Relaxed structures: Al0.1875Ga0.8125N/In0.25Al0.6875Ga0.0625N on Al0.1875Ga0.8125N(10−10)

Each layer is strained to the substrate's lattice, and an alloy is one quasirandom cell.

Bulk In0.25Al0.6875Ga0.0625N, strained in its (10-10) plane (11 Al, 1 Ga, 4 In and 16 N atoms), relaxed in r2SCAN+rVV10:
32
Lattice="10.284 0 0 0 6.334 0 0 -3.167 5.6109" pbc="T T T"
N 0.69 4.64 0.831
N 5.714 4.879 0.846
N 5.769 1.457 0.863
Al 3.915 1.562 0.925
Al 8.932 1.59 0.927
Ga 8.993 4.746 0.897
Al 3.849 4.754 0.907
N 0.517 1.711 1.001
Al 1.325 3.158 1.834
N 3.276 3.152 1.849
N 8.444 3.152 1.765
In 1.272 0.01 1.916
N 3.403 -0.002 1.894
Al 6.393 -0.007 1.85
N 8.33 0.023 1.894
In 6.364 3.183 1.882
N 0.87 3.054 3.645
Al 3.946 0.003 3.733
N 5.834 0.001 3.719
Al 3.838 3.142 3.746
Al 8.855 0.013 3.77
N 0.446 0.156 3.828
In 9.026 3.149 3.758
N 5.728 3.155 3.883
N 3.443 -1.571 4.681
Al 6.361 -1.59 4.696
In 1.325 -1.527 4.701
N 3.243 1.543 4.671
N 8.217 1.48 4.736
Al 1.324 1.562 4.667
Al 6.351 1.58 4.697
N 8.268 -1.484 4.762

A superlattice of the two layers (28 Al, 28 Ga, 8 In and 64 N atoms), relaxed in r2SCAN:
128
Lattice="10.284 0 0 0 6.334 0 0 0 22.1866" pbc="T T T"
Ga 3.867 1.595 0.898
N 5.805 1.6 0.879
Ga 8.943 1.613 0.938
Ga 3.805 4.738 0.87
N 5.752 4.732 0.863
Ga 8.995 4.728 0.901
N 0.704 4.769 0.901
N 0.61 1.591 1.121
N 3.152 0.006 1.785
Ga 6.397 3.18 1.831
Ga 6.405 6.321 1.787
N 8.352 6.321 1.812
Al 1.261 3.194 1.863
N 3.165 3.165 1.851
N 8.34 3.188 1.869
Al 1.254 6.327 1.859
Ga 3.835 0 3.632
N 0.66 3.188 3.644
Al 3.824 3.169 3.642
N 5.716 3.168 3.645
N 0.663 6.321 3.643
N 5.782 6.332 3.626
Ga 8.998 3.174 3.677
Ga 8.99 6.331 3.65
N 3.234 1.616 4.546
Ga 1.282 1.586 4.567
Ga 6.403 1.59 4.556
N 8.36 1.583 4.574
N 3.238 4.719 4.551
Ga 6.4 4.744 4.562
Ga 1.288 4.754 4.594
N 8.355 4.755 4.586
N 0.695 1.58 6.433
Ga 3.829 1.582 6.413
N 5.777 1.587 6.391
Ga 9.013 1.583 6.403
N 5.779 4.745 6.397
N 0.692 4.755 6.447
Ga 3.833 4.751 6.417
Ga 9.01 4.751 6.412
Al 1.288 0 7.313
Ga 6.413 0.001 7.301
N 8.362 0.004 7.312
Al 1.28 3.167 7.297
N 3.171 3.166 7.342
Ga 6.419 3.165 7.321
N 8.367 3.163 7.323
N 3.182 0 7.374
N 5.726 0 9.104
Ga 9.009 0.003 9.133
N 0.672 3.17 9.064
N 0.676 6.329 9.095
Ga 3.846 3.164 9.183
N 5.796 3.163 9.164
Ga 9 3.158 9.161
Al 3.835 6.333 9.164
Ga 1.295 1.596 10.014
Ga 1.304 4.734 10.027
N 8.359 4.766 10.049
N 3.252 1.538 10.118
Ga 6.415 1.545 10.054
N 8.373 1.561 10.093
N 3.261 4.791 10.119
Ga 6.405 4.784 10.053
N 0.601 1.71 11.803
N 5.732 1.434 11.858
Al 3.871 1.553 11.918
Al 9.003 1.568 11.866
N 0.669 4.623 11.852
Al 3.868 4.771 11.926
Ga 9.006 4.77 11.875
N 5.738 4.896 11.866
N 8.458 3.132 12.674
In 1.283 0.029 12.844
Al 1.347 3.135 12.766
N 3.291 3.157 12.835
In 6.372 3.162 12.839
Al 6.412 0.004 12.85
N 8.352 0.041 12.869
N 3.403 6.332 12.905
N 0.866 3.024 14.578
Al 3.951 0.004 14.718
N 5.843 0.004 14.705
Al 8.877 0.017 14.737
Al 3.854 3.141 14.717
In 9.024 3.144 14.688
N 0.467 0.151 14.773
N 5.748 3.154 14.851
N 3.251 1.547 15.64
Al 1.333 1.555 15.627
In 1.325 4.782 15.64
N 3.445 4.758 15.644
N 8.231 1.483 15.695
Al 6.366 1.581 15.67
Al 6.375 4.746 15.662
N 8.284 4.846 15.713
N 0.696 1.477 17.407
N 5.723 1.709 17.427
N 5.775 4.629 17.437
Al 3.853 1.59 17.473
Ga 9.001 1.579 17.468
Al 3.916 4.73 17.487
Al 8.944 4.758 17.491
N 0.53 4.87 17.568
N 8.442 6.316 18.332
N 3.398 3.168 18.437
Al 6.402 3.163 18.414
Al 1.328 6.324 18.405
N 3.282 6.319 18.408
In 6.36 0.014 18.474
In 1.27 3.175 18.519
N 8.342 3.195 18.46
N 0.854 6.227 20.22
Al 3.939 3.176 20.258
N 5.829 3.173 20.266
Al 8.863 3.189 20.329
Al 3.833 6.31 20.293
In 9.016 6.314 20.33
N 0.45 3.314 20.452
N 5.727 6.319 20.496
N 3.423 1.607 21.166
N 3.216 4.706 21.161
In 1.315 1.618 21.327
Al 6.354 1.607 21.262
N 8.257 1.7 21.294
N 8.223 4.636 21.313
Al 6.357 4.72 21.269
Al 1.308 4.751 21.265
